Relaxed surfaces of Ag3AuTe2 (I4132)

Miller indices refer to the conventional cell with roughly a = 10.4 Å. A slab's termination, or an adsorbate's site, needn't be the most stable one. Unless it was free, the lattice is the bulk crystal's, which may come from another functional.

A (110) slab (24 Ag, 8 Au and 16 Te atoms), relaxed in r2SCAN+rVV10 with the first 20 atoms held:
48
Lattice="8.9774 0 0 -2.9925 8.464 0 0 0 29.06" pbc="T T F"
Ag 3.631 0.606 11.647
Ag -2.135 7.858 11.647
Te 6.117 1.742 12.697
Au 5.237 4.232 12.697
Te 4.357 6.722 12.697
Te 1.364 1.929 13.021
Te 0.132 6.535 13.021
Ag -0.858 3.78 13.48
Ag 2.354 4.684 13.48
Ag 3.85 2.271 14.53
Ag 6.624 6.193 14.53
Ag 6.624 1.664 15.58
Ag 3.85 6.8 15.58
Te 0.132 0.187 16.039
Te 1.364 8.277 16.039
Te -1.1 4.232 16.362
Te 2.596 4.232 16.362
Au 5.237 4.232 16.362
Ag 2.354 1.51 17.413
Ag -0.858 6.954 17.413
Ag 0.812 2.897 8.455
Ag -1.815 6.701 8.544
Te 7.264 4.055 8.607
Te 3.251 4.27 8.587
Ag 0.797 5.727 8.55
Te 8.501 0.36 8.866
Te 1.707 8.353 8.943
Au 2.201 0.638 9.183
Ag 5.125 2.611 10.101
Ag 5.079 5.816 10.13
Ag -0.675 2.263 10.942
Au 2.369 3.243 10.912
Au -0.914 5.2 10.938
Ag 2.205 6.322 10.899
Au 5.267 1.244 18.122
Ag 8.115 1.998 18.118
Au 5.213 7.265 18.148
Ag 2.256 6.394 18.161
Ag 3.691 3.853 18.93
Ag 6.728 4.878 18.959
Au -1.364 8.292 19.877
Te 0.175 6.186 20.117
Te 0.998 2.445 20.194
Ag 3.551 1.594 20.516
Te 6.08 2.38 20.453
Te 4.539 6.092 20.473
Ag 2.347 7.92 20.51
Ag 8.014 0.385 20.605

A (211) slab (36 Ag, 12 Au and 24 Te atoms), relaxed in r2SCAN+rVV10 with the first 37 atoms held:
72
Lattice="8.9774 0 0 0 14.66 0 0 0 29.057" pbc="T T F"
Ag 6.624 11.777 11.432
Te 6.117 0 11.51
Ag 3.631 5.497 11.729
Ag 8.12 9.162 11.729
Te 1.364 14.336 11.697
Ag 8.339 1.832 12.038
Ag 3.85 12.827 12.038
Te 6.117 7.006 12.07
Ag 0.858 4.447 12.335
Te 1.364 7.33 12.257
Ag 5.127 2.615 12.49
Au 2.244 1.832 12.942
Ag 3.85 8.38 13.393
Ag 8.12 13.878 13.548
Te 7.349 3.989 13.813
Au 5.237 0 14
Te 2.596 10.995 14
Au 5.237 10.995 14
Te 7.877 10.995 14
Te 3.125 3.989 14.186
Ag 2.354 13.878 14.451
Ag 6.624 8.38 14.606
Au 8.229 1.832 15.058
Ag 5.346 2.615 15.509
Ag 0.639 4.447 15.664
Te 0.132 7.33 15.742
Te 4.357 7.006 15.929
Ag 2.135 1.832 15.961
Ag 6.624 12.827 15.961
Ag 6.843 5.497 16.27
Ag 2.354 9.162 16.27
Te 0.132 14.336 16.302
Te 4.357 0 16.489
Ag 3.85 11.777 16.567
Ag 8.12 9.945 16.722
Au 5.237 9.162 17.174
Ag 6.843 1.05 17.625
Te 2.411 7.343 6.894
Te 6.96 7.171 7.355
Ag 0.4 5.693 7.987
Ag 3.317 5.175 8.265
Ag 2.162 9.771 8.345
Ag 4.628 8.305 8.357
Au 8.6 8.665 8.777
Ag 6.572 10.4 8.853
Ag 5.725 5.912 9.487
Te 4.161 11.346 9.502
Te 4.867 3.254 9.603
Te 8.668 3.539 9.666
Au 2.137 7.299 9.718
Te 0.123 11.2 9.761
Au 2.262 3.329 10.048
Ag 8.346 6.219 10.522
Ag 3.603 0.887 10.579
Au 5.091 9.261 11.009
Ag 2.223 9.987 11.34
Ag 2.297 6.704 17.866
Ag 0.463 1.663 18.144
Te 1.459 11.158 18.213
Te 5.851 3.554 18.295
Au 8.244 7.172 18.268
Te 2.112 3.827 18.406
Au 8.401 4.177 18.353
Te 6.096 11.352 18.468
Ag 5.414 6.398 18.637
Au 2.993 9.233 19.141
Ag 8.326 9.829 19.522
Ag 5.653 9.054 20.036
Ag 1.015 5.674 20.161
Te 3.697 7.151 20.763
Te 7.707 7.271 20.918
Ag 1.189 8.32 20.925

A (211) slab (60 Ag, 20 Au and 40 Te atoms), relaxed in r2SCAN+rVV10 with the first 37 atoms held:
120
Lattice="8.9774 0 0 0 14.66 0 0 0 37.521" pbc="T T F"
Ag 0.639 4.447 15.664
Te 0.132 7.33 15.742
Te 4.357 7.006 15.929
Ag 2.135 1.832 15.961
Ag 6.624 12.827 15.961
Ag 6.843 5.497 16.27
Ag 2.354 9.162 16.27
Te 0.132 14.336 16.302
Te 4.357 0 16.489
Ag 3.85 11.777 16.567
Ag 8.12 9.945 16.722
Au 5.237 9.162 17.174
Ag 6.843 1.05 17.625
Ag 2.135 6.548 17.78
Te 1.364 11.319 18.045
Te 1.892 3.665 18.231
Te 5.589 3.665 18.231
Au 8.229 3.665 18.231
Au 8.229 7.33 18.231
Te 6.117 11.319 18.418
Ag 5.346 6.548 18.683
Ag 0.639 1.05 18.838
Au 2.244 9.162 19.289
Ag 8.339 9.945 19.741
Ag 3.631 11.777 19.896
Te 3.125 0 19.974
Ag 0.639 5.497 20.193
Ag 5.127 9.162 20.193
Te 7.349 14.336 20.161
Ag 5.346 1.832 20.502
Te 3.125 7.006 20.534
Ag 0.858 12.827 20.502
Te 7.349 7.33 20.721
Ag 6.843 4.447 20.799
Ag 2.135 2.615 20.954
Au 8.229 1.832 21.405
Ag 0.858 8.38 21.857
Te 2.027 7.1 7.01
Te 6.561 7.334 7.001
Ag 3.696 5.248 8.098
Ag 8.695 5.963 8.218
Au 8.227 8.854 8.362
Ag 4.408 8.143 8.48
Ag 1.953 9.493 8.521
Ag 6.157 10.462 8.81
Ag 6.049 5.938 9.404
Te 3.752 11.418 9.417
Te 4.918 3.233 9.529
Au 2.055 6.898 9.727
Te 8.801 11.147 9.65
Au 2.295 3.42 9.846
Te 8.665 3.626 9.754
Ag 3.573 0.985 10.733
Ag 8.278 6.189 11.026
Au 4.656 9.436 11.012
Ag 1.877 10.09 11.436
Ag 6.513 11.669 11.4
Ag 3.853 5.272 11.465
Te 6.099 14.52 11.477
Ag 8.166 9.078 11.571
Te 1.214 14.387 11.569
Ag 8.188 1.845 12.029
Te 5.871 7.29 12.019
Ag 3.712 12.854 11.965
Ag 0.942 4.357 12.333
Te 1.572 7.28 12.285
Ag 5.21 2.697 12.433
Au 2.029 1.819 13.008
Ag 8.104 13.87 13.577
Ag 3.737 8.581 13.651
Te 7.339 4.03 13.824
Au 5.113 11.13 13.934
Te 7.753 10.962 13.975
Au 5.209 14.629 13.973
Te 3.144 3.948 14.143
Te 2.457 11.129 14.06
Ag 2.274 13.966 14.342
Ag 6.62 8.374 14.635
Au 8.24 1.846 15.042
Ag 5.359 2.586 15.487
Ag 5.117 13.876 22.036
Te 4.486 3.871 22.371
Te 4.951 11.044 22.419
Au 2.295 11.014 22.495
Te 8.625 10.964 22.459
Au 2.238 14.648 22.5
Te 0.127 4.03 22.627
Ag 8.292 13.878 22.857
Ag 3.801 8.452 22.961
Au 5.588 1.686 23.415
Ag 2.283 2.856 24.06
Te 1.557 7.037 24.283
Ag 8.383 1.94 24.413
Ag 6.713 4.37 24.398
Te 5.953 7.231 24.445
Ag 3.613 12.735 24.499
Ag 8.23 9.103 24.681
Ag 3.806 5.248 24.878
Te 6.126 14.12 24.88
Te 1.197 14.523 24.951
Ag 5.315 10.143 25.126
Ag 0.829 11.673 25.059
Au 2.385 9.288 25.403
Ag 3.72 0.896 25.514
Ag 8.344 6.437 25.953
Ag 6.279 1.796 26.244
Te 7.557 11.025 26.768
Te 2.941 3.295 26.871
Au 5.021 7.088 26.943
Te 8.091 3.761 27.007
Ag 2.095 6.039 27.036
Te 3.107 11.317 26.971
Au 5.404 4.202 27.107
Au 0.111 8.949 27.434
Ag 5.338 9.803 27.942
Ag 2.794 8.671 28.155
Ag 7.139 5.904 28.532
Te 0.739 7.043 29.272
Ag 7.296 8.53 29.407
Te 4.864 7.388 29.612

A (510) slab (72 Ag, 24 Au and 48 Te atoms), relaxed in r2SCAN+rVV10 with the first 54 atoms held:
144
Lattice="10.3662 0 0 -5.1831 26.4287 0 0 0 26.7341" pbc="T T F"
Ag 3.698 1.525 11.334
Ag 9.26 1.525 11.334
Au 3.887 8.132 11.334
Ag 2.592 20.038 11.266
Au -1.296 21.346 11.334
Ag 7.775 9.44 11.402
Te 5.412 3.886 11.573
Ag 5.183 16.196 11.625
Te 2.363 17.101 11.573
Te -0.229 4.335 11.663
Au 1.296 10.673 11.842
Ag -2.592 25.195 11.91
Te -2.363 17.011 12.022
Ag 0 18.737 12.134
Ag 1.485 6.607 12.351
Ag 6.289 6.607 12.351
Ag 5.183 20.906 12.567
Te 2.82 22.632 12.679
Ag 2.592 14.448 12.791
Au 1.296 2.541 12.859
Te -0.229 8.879 13.038
Te 5.412 9.328 13.128
Te -2.82 22.542 13.128
Ag 0 23.447 13.076
Ag 7.775 3.775 13.299
Au 3.887 5.082 13.367
Ag -1.106 11.69 13.367
Ag 3.698 11.69 13.367
Au 3.887 18.297 13.367
Ag -2.592 19.605 13.435
Te 7.546 0.837 13.606
Te 5.412 14.051 13.606
Te -0.229 14.5 13.696
Ag 5.183 26.361 13.658
Ag 2.592 8.931 13.943
Au 1.296 20.838 13.875
Te 2.82 0.747 14.055
Ag 5.183 2.473 14.167
Ag 1.485 16.772 14.384
Ag 6.289 16.772 14.384
Ag 0 4.642 14.6
Te 8.003 6.368 14.712
Ag 2.592 24.613 14.824
Au 1.296 12.706 14.892
Ag 5.183 7.184 15.109
Te -0.229 19.044 15.071
Te 2.363 6.278 15.161
Te 5.412 19.493 15.161
Ag -2.592 13.94 15.332
Au 9.07 2.033 15.4
Au 3.887 15.247 15.4
Ag -1.106 21.854 15.4
Ag 3.698 21.854 15.4
Ag 2.592 3.341 15.468
Te 5.611 10.776 7.307
Te -2.223 23.201 7.335
Te 2.887 23.81 7.418
Te 0.454 10.022 7.592
Te -0.091 15.347 7.718
Te 7.622 2.105 7.753
Ag 5.532 23.845 7.769
Ag -2.637 25.867 7.907
Te 4.605 15.397 7.999
Ag 0.814 12.702 8.224
Ag 2.981 10.791 8.28
Ag 4.447 8.444 8.43
Te 2.572 2.166 8.537
Ag -0.197 2.424 8.587
Au 7.128 9.013 8.585
Ag 2.034 21.579 8.799
Ag 5.883 13.153 8.903
Ag -2.678 20.824 8.878
Ag 3.567 26.24 8.925
Ag 7.936 4.362 9.148
Au 4.922 17.767 9.056
Au -1.634 13.829 9.185
Te 2.652 6.658 9.444
Ag 2.156 14.979 9.375
Au -0.89 24.16 9.394
Au -1.1 10.904 9.54
Ag 6.976 15.885 9.526
Te -0.024 19.901 9.469
Te 4.911 20.42 9.467
Ag 5.511 6.126 9.667
Te 8.194 6.986 9.875
Ag -0.504 16.931 9.886
Ag 2.056 24.055 10.015
Au 1.229 0.501 10.112
Ag 6.488 1.386 10.089
Ag 0.536 8.531 10.06
Ag -3.514 23.141 10.181
Ag 5.264 10.593 10.314
Te 2.94 12.427 10.688
Ag 2.581 4.13 10.758
Au 6.617 18.995 10.952
Te 7.579 12.338 11.097
Ag 0.298 13.371 11.149
Te 4.935 25.007 11.144
Te 0.195 25.605 11.288
Te 5.388 24.205 15.448
Te 7.592 11.017 15.559
Te -0.301 24.737 15.673
Au 6.582 4.408 15.788
Ag 0.464 8.947 15.807
Te 2.758 10.824 16.048
Ag 2.587 19.255 15.988
Ag 5.107 12.563 16.14
Ag 6.61 0.42 16.411
Ag 0.457 14.805 16.624
Au 1.266 22.858 16.653
Ag -0.479 6.263 16.909
Te -2.458 16.589 16.88
Ag -2.297 19.607 16.901
Ag -3.812 22.207 16.89
Au -0.925 12.316 17.021
Ag 5.2 17.291 17.048
Ag 7.007 7.437 17.208
Te 2.49 16.684 17.217
Au 3.995 25.7 17.159
Te 4.891 2.975 17.288
Te 0.047 3.371 17.267
Au -1.678 9.561 17.499
Ag -3.674 25.13 17.62
Au 4.903 5.636 17.725
Ag 5.779 10.188 17.657
Ag 2.076 1.53 17.762
Ag 7.692 2.567 17.834
Ag 2.241 7.845 17.847
Au 6.142 14.73 17.774
Ag 3.073 13.849 17.889
Ag -1.404 23.556 18.094
Ag 0.951 10.433 18.245
Te 2.663 21.205 18.223
Ag -0.07 20.982 18.321
Ag -1.628 14.533 18.598
Ag 0.324 25.828 18.848
Te 4.78 7.966 18.91
Ag 2.581 23.899 18.892
Te -0.292 7.941 19.039
Te 5.274 12.636 19.072
Te 0.62 13.094 19.107
Te -2.644 21.184 19.085
Te 8.051 0.171 19.358
Te -2.226 26.099 19.591

A (211) slab (36 Ag, 12 Au and 24 Te atoms), relaxed in r2SCAN+rVV10 with the first 34 atoms held:
72
Lattice="8.9774 0 0 0 14.66 0 0 0 27.999" pbc="T T F"
Ag 6.624 11.777 11.432
Te 6.117 0 11.51
Ag 3.631 5.497 11.729
Ag 8.12 9.162 11.729
Te 1.364 14.336 11.697
Ag 8.339 1.832 12.038
Ag 3.85 12.827 12.038
Te 6.117 7.006 12.07
Ag 0.858 4.447 12.335
Te 1.364 7.33 12.257
Ag 5.127 2.615 12.49
Au 2.244 1.832 12.942
Ag 3.85 8.38 13.393
Ag 8.12 13.878 13.548
Te 7.349 3.989 13.813
Au 5.237 0 14
Te 2.596 10.995 14
Au 5.237 10.995 14
Te 7.877 10.995 14
Te 3.125 3.989 14.186
Ag 2.354 13.878 14.451
Ag 6.624 8.38 14.606
Au 8.229 1.832 15.058
Ag 5.346 2.615 15.509
Ag 0.639 4.447 15.664
Te 0.132 7.33 15.742
Te 4.357 7.006 15.929
Ag 2.135 1.832 15.961
Ag 6.624 12.827 15.961
Ag 6.843 5.497 16.27
Ag 2.354 9.162 16.27
Te 0.132 14.336 16.302
Te 4.357 0 16.489
Ag 3.85 11.777 16.567
Te 6.31 7.025 6.88
Te 1.956 7.701 6.906
Ag 3.748 5.843 7.849
Ag 8.81 6.178 7.867
Ag 4.442 8.652 8.316
Ag 1.974 10.005 8.495
Au 7.318 8.789 8.624
Te 8.15 3.643 9.336
Au 1.728 4.574 9.386
Ag 5.953 6.129 9.456
Te 8.557 10.949 9.53
Te 4.23 3.59 9.589
Au 1.961 7.421 9.643
Te 4.221 11.298 9.636
Ag 1.28 2.007 10.118
Ag 3.749 0.98 10.558
Ag 8.429 6.132 10.642
Au 5.24 9.251 10.975
Ag 1.897 10.295 11.283
Ag 8.576 10.295 16.716
Au 5.234 9.251 17.025
Ag 6.725 0.98 17.441
Ag 2.044 6.132 17.357
Ag 0.217 2.007 17.881
Te 6.244 3.59 18.41
Au 8.513 7.421 18.356
Te 6.252 11.298 18.363
Ag 4.52 6.129 18.543
Te 1.917 10.949 18.469
Au 8.746 4.574 18.613
Te 2.324 3.643 18.663
Au 3.155 8.789 19.375
Ag 8.499 10.005 19.504
Ag 6.032 8.652 19.683
Ag 6.725 5.843 20.15
Ag 1.664 6.178 20.132
Te 4.164 7.025 21.119
Te 8.518 7.701 21.093

A (211) slab (60 Ag, 20 Au and 40 Te atoms), relaxed in r2SCAN+rVV10 with the first 34 atoms held:
120
Lattice="8.9774 0 0 0 14.66 0 0 0 36.463" pbc="T T F"
Ag 0.639 4.447 15.664
Te 0.132 7.33 15.742
Te 4.357 7.006 15.929
Ag 2.135 1.832 15.961
Ag 6.624 12.827 15.961
Ag 6.843 5.497 16.27
Ag 2.354 9.162 16.27
Te 0.132 14.336 16.302
Te 4.357 0 16.489
Ag 3.85 11.777 16.567
Ag 8.12 9.945 16.722
Au 5.237 9.162 17.174
Ag 6.843 1.05 17.625
Ag 2.135 6.548 17.78
Te 1.364 11.319 18.045
Te 1.892 3.665 18.231
Te 5.589 3.665 18.231
Au 8.229 3.665 18.231
Au 8.229 7.33 18.231
Te 6.117 11.319 18.418
Ag 5.346 6.548 18.683
Ag 0.639 1.05 18.838
Au 2.244 9.162 19.289
Ag 8.339 9.945 19.741
Ag 3.631 11.777 19.896
Te 3.125 0 19.974
Ag 0.639 5.497 20.193
Ag 5.127 9.162 20.193
Te 7.349 14.336 20.161
Ag 5.346 1.832 20.502
Te 3.125 7.006 20.534
Ag 0.858 12.827 20.502
Te 7.349 7.33 20.721
Ag 6.843 4.447 20.799
Te 2.098 7.584 6.85
Te 6.413 6.896 7.003
Ag 3.882 5.673 7.795
Ag 8.958 6.17 7.973
Ag 4.526 8.6 8.311
Ag 1.982 9.842 8.494
Au 7.389 8.644 8.795
Au 1.845 4.338 9.217
Te 4.31 3.308 9.434
Te 8.193 3.809 9.51
Ag 5.867 6.153 9.63
Au 2.166 7.226 9.579
Te 8.617 10.864 9.574
Te 4.24 11.239 9.574
Ag 1.16 1.904 10.2
Ag 8.346 6.396 10.796
Ag 3.652 0.911 10.895
Au 5.113 9.208 11.043
Ag 1.983 10.175 11.296
Ag 3.689 5.281 11.402
Ag 6.55 11.694 11.376
Te 1.218 14.16 11.517
Te 6.159 14.586 11.479
Ag 8.176 9.083 11.729
Ag 3.732 12.781 11.941
Ag 8.002 1.963 12.007
Ag 0.826 4.316 12.09
Te 1.629 7.252 12.186
Ag 5.154 2.846 12.346
Te 5.929 7.008 12.267
Au 1.816 1.658 13.043
Ag 3.792 8.561 13.565
Ag 8.106 13.933 13.585
Te 7.322 4.022 13.848
Au 5.146 11.12 13.936
Te 2.982 3.841 14.031
Te 7.794 11.015 13.971
Te 2.48 11.066 14.023
Au 5.197 14.591 13.958
Ag 2.319 13.874 14.41
Ag 6.645 8.456 14.672
Au 8.21 1.844 15.071
Ag 5.286 2.588 15.432
Ag 2.195 2.588 21.031
Au 8.249 1.844 21.392
Ag 0.836 8.456 21.791
Ag 5.162 13.874 22.053
Te 4.499 3.841 22.432
Te 5.001 11.066 22.44
Te 8.665 11.015 22.492
Au 2.335 11.12 22.527
Au 2.284 14.591 22.505
Te 0.159 4.022 22.615
Ag 3.689 8.561 22.898
Ag 8.352 13.933 22.878
Au 5.665 1.658 23.42
Ag 2.327 2.846 24.117
Te 1.552 7.008 24.196
Te 5.852 7.252 24.277
Ag 6.656 4.316 24.373
Ag 8.456 1.963 24.456
Ag 3.749 12.781 24.522
Ag 8.282 9.083 24.734
Te 6.264 14.16 24.946
Te 1.322 14.586 24.983
Ag 3.792 5.281 25.061
Ag 0.931 11.694 25.087
Ag 5.498 10.175 25.167
Au 2.368 9.208 25.42
Ag 3.829 0.911 25.568
Ag 8.113 6.396 25.667
Ag 6.322 1.904 26.263
Ag 1.614 6.153 26.833
Au 5.315 7.226 26.884
Te 7.842 10.864 26.889
Te 3.241 11.239 26.889
Te 3.171 3.308 27.029
Te 8.266 3.809 26.953
Au 5.637 4.338 27.246
Au 0.092 8.644 27.668
Ag 5.499 9.842 27.969
Ag 2.955 8.6 28.152
Ag 7.501 6.17 28.49
Ag 3.599 5.673 28.668
Te 1.068 6.896 29.46
Te 5.383 7.584 29.613

A (310) slab (48 Ag, 16 Au and 32 Te atoms), relaxed in r2SCAN+rVV10 with the first 44 atoms held:
96
Lattice="10.3662 0 0 -5.1831 16.3904 0 0 0 28.9114" pbc="T T F"
Ag 7.775 6.906 11.418
Ag 4.077 4.098 11.647
Ag 8.881 4.098 11.647
Ag 7.775 1.289 11.877
Ag 0 13.342 11.997
Te 0.229 6.411 12.177
Te 4.954 6.846 12.322
Te -2.363 15.041 12.322
Au -1.296 10.654 12.467
Ag 2.592 11.943 12.697
Te 2.363 14.896 12.756
Ag 5.183 15.801 12.817
Au 6.479 4.917 13.286
Ag 1.106 9.015 13.286
Ag 6.669 9.015 13.286
Au -3.887 13.112 13.286
Ag 5.183 2.229 13.756
Te 2.363 3.133 13.817
Ag 2.592 6.086 13.876
Au -1.296 7.376 14.106
Te 8.003 2.989 14.251
Te 4.954 11.184 14.251
Te 0.229 11.618 14.395
Ag 0 4.687 14.576
Ag 2.592 0.35 14.696
Ag -1.485 13.932 14.925
Ag 4.077 13.932 14.925
Ag -2.592 11.123 15.155
Ag 5.183 6.786 15.275
Te 0.229 16.246 15.456
Te 10.137 0.289 15.6
Te 2.82 8.485 15.6
Au 3.887 4.098 15.745
Ag 7.775 5.387 15.975
Te 7.546 8.34 16.034
Ag 0 9.245 16.095
Ag 1.485 2.459 16.564
Ag 6.289 2.459 16.564
Au 1.296 6.556 16.564
Au -3.887 14.751 16.564
Ag 5.183 12.063 17.034
Te 2.363 12.968 17.095
Ag 2.592 15.921 17.154
Au 3.887 0.82 17.384
Te 2.509 0.328 6.76
Te 7.516 0.388 6.946
Ag 7.707 2.971 7.657
Ag 4.954 0.59 7.943
Ag -4.611 15.48 8.346
Te 2.658 5.245 8.412
Ag 3.104 14.449 8.361
Ag -1.994 14.674 8.525
Ag 1.363 1.759 8.713
Te 0.335 13.321 8.717
Te 7.875 5.296 9.023
Te 5.435 12.839 8.951
Au 3.817 2.992 9.119
Au 8.903 0.877 9.169
Ag 5.144 5.712 9.447
Ag 1.237 15.548 10.108
Au 6.567 3.267 10.227
Au 1.19 11.401 10.219
Ag 1.209 4.153 10.388
Te -2.745 9.686 10.492
Ag -0.026 8.857 10.592
Ag -2.487 12.677 10.55
Te 4.915 1.307 10.993
Te 2.765 9.485 11.017
Au 4.036 13.82 10.982
Te 0.114 1.707 11.166
Ag 5.168 11.154 11.318
Te -0.211 4.64 17.55
Te -2.258 12.892 17.595
Te 5.332 5.025 17.819
Ag 0.041 14.592 17.896
Ag 3.813 7.574 18.118
Ag 2.564 4.716 18.255
Ag -1.758 9.7 18.307
Ag 0.706 0.306 18.451
Au 4.303 14.237 18.497
Au 0.935 8.245 18.551
Te 5.456 9.788 18.845
Te 8.108 1.729 19.082
Ag 5.395 2.413 19.258
Ag 0.762 12.226 19.296
Ag 2.784 10.171 19.44
Te 2.578 2.04 19.485
Ag -3.546 14.057 19.712
Ag -1.523 15.998 19.979
Au 1.295 16.242 20.065
Ag 4.87 11.964 20.289
Te 0.086 9.817 20.392
Ag 4.149 16.208 20.577
Ag 2.688 13.738 20.77
Te 0.016 14.215 21.281
Te 5.234 14.137 21.914

A (310) slab (72 Ag, 24 Au and 48 Te atoms), relaxed in r2SCAN+rVV10 with the first 44 atoms held:
144
Lattice="10.3662 0 0 -5.1831 16.3904 0 0 0 35.4675" pbc="T T F"
Ag 2.592 0.35 14.696
Ag -1.485 13.932 14.925
Ag 4.077 13.932 14.925
Ag -2.592 11.123 15.155
Ag 5.183 6.786 15.275
Te 0.229 16.246 15.456
Te 10.137 0.289 15.6
Te 2.82 8.485 15.6
Au 3.887 4.098 15.745
Ag 7.775 5.387 15.975
Te 7.546 8.34 16.034
Ag 0 9.245 16.095
Ag 1.485 2.459 16.564
Ag 6.289 2.459 16.564
Au 1.296 6.556 16.564
Au -3.887 14.751 16.564
Ag 5.183 12.063 17.034
Te 2.363 12.968 17.095
Ag 2.592 15.921 17.154
Au 3.887 0.82 17.384
Te -0.229 4.628 17.529
Te -2.363 12.823 17.529
Te 5.412 5.062 17.673
Ag 0 14.522 17.854
Ag 2.592 10.184 17.974
Ag -1.106 7.376 18.204
Ag 3.698 7.376 18.204
Ag 2.592 4.567 18.433
Ag 0 0.23 18.553
Te 5.412 9.69 18.734
Te 8.003 1.928 18.878
Te -0.229 10.124 18.878
Au 3.887 13.932 19.023
Te 2.363 1.784 19.312
Ag -2.592 15.221 19.253
Ag 5.183 2.688 19.373
Au 6.479 0 19.843
Au 1.296 8.195 19.843
Ag 1.485 12.293 19.843
Ag 6.289 12.293 19.843
Ag 0 5.507 20.312
Te 7.546 6.411 20.373
Ag -2.592 9.364 20.432
Au 3.887 10.654 20.662
Te 2.623 0.26 6.847
Te 7.712 0.584 6.821
Ag 5.121 0.724 7.786
Ag 7.015 2.888 8.025
Ag 3.132 14.716 8.381
Te 2.769 5.045 8.464
Te 0.528 13.274 8.477
Ag -4.429 15.444 8.516
Ag 1.627 1.766 8.83
Te 5.283 12.823 8.816
Ag -1.72 14.805 8.754
Au 9.137 1.08 9.005
Te 8.014 5.186 9.196
Au 4.085 2.98 9.413
Ag 0.422 4.312 9.656
Ag 5.228 5.594 9.884
Au 1.414 11.387 10.016
Ag 0.984 15.515 10
Te -2.733 9.759 10.367
Ag -2.827 12.763 10.492
Au 6.765 3.291 10.742
Ag -0.036 9.051 10.711
Te 2.828 9.379 10.9
Au 3.843 13.58 10.896
Te 5.044 1.286 11.214
Te 0.157 1.771 11.181
Ag 2.845 4.829 11.327
Ag 5.155 11.063 11.28
Ag 7.774 7.023 11.392
Ag -0.17 13.318 11.462
Ag 7.904 0.824 11.669
Ag -1.263 4.195 11.923
Te 0.308 6.533 12.178
Te -2.444 15 12.305
Te 4.958 6.836 12.417
Au -1.471 10.915 12.391
Ag 5.07 15.658 12.637
Ag 2.565 11.664 12.687
Te 2.299 14.616 12.779
Ag 6.692 9.104 13.103
Au 6.557 4.924 13.282
Ag 1.267 9.128 13.299
Au -3.97 13.088 13.275
Ag 5.19 2.34 13.831
Te 2.393 3.147 13.772
Ag 2.587 6.087 13.929
Au -1.292 7.427 14.087
Te 8.017 2.967 14.327
Te 4.978 11.133 14.318
Te 0.139 11.625 14.366
Ag 0.004 4.701 14.559
Te 2.774 6.229 20.822
Te -0.206 14.506 20.941
Te 5.432 14.901 20.971
Ag 7.82 3.688 21.146
Ag 5.095 7.82 21.098
Ag 9.063 0.878 21.334
Ag 3.996 0.8 21.412
Ag 2.603 14.398 21.676
Ag -0.118 9.88 21.848
Te 4.935 3.612 22.136
Te -2.355 11.795 22.109
Te 0.241 3.2 22.254
Au -1.266 7.248 22.38
Te 2.215 11.497 22.546
Au 6.59 1.483 22.574
Ag 2.491 8.601 22.555
Au 6.017 10.005 22.577
Ag 4.79 12.717 22.616
Ag 1.27 5.854 23.218
Ag 6.438 6.024 23.176
Au 8.868 4.535 23.741
Te -2.814 16.158 23.654
Ag 0.583 14.702 23.814
Ag 2.673 3.225 23.875
Te 3.051 16.296 24.019
Te 4.874 8.15 24.123
Au 4.577 1.044 24.432
Te -0.009 8.39 24.484
Ag -2.751 8.712 24.453
Ag -0.873 11.158 24.454
Au -3.691 11.956 24.49
Ag 0.316 1.511 24.592
Ag 6.347 3.376 24.605
Ag 2.991 13.329 24.756
Ag -1.906 13.958 25.037
Te 2.747 5.483 25.726
Ag -0.037 5.801 25.869
Te 7.532 5.448 25.967
Ag -4.557 15.384 26.024
Ag 6.917 1.036 26.123
Te 0.471 12.878 26.113
Ag 8.889 3.084 26.273
Ag 4.237 3.286 26.449
Te 5.158 12.808 26.387
Ag 2.72 0.855 26.55
Au 1.342 3.418 26.636
Ag -0.221 15.435 26.683
Te 0.074 1.286 27.642
Te 5.109 1.335 28.113
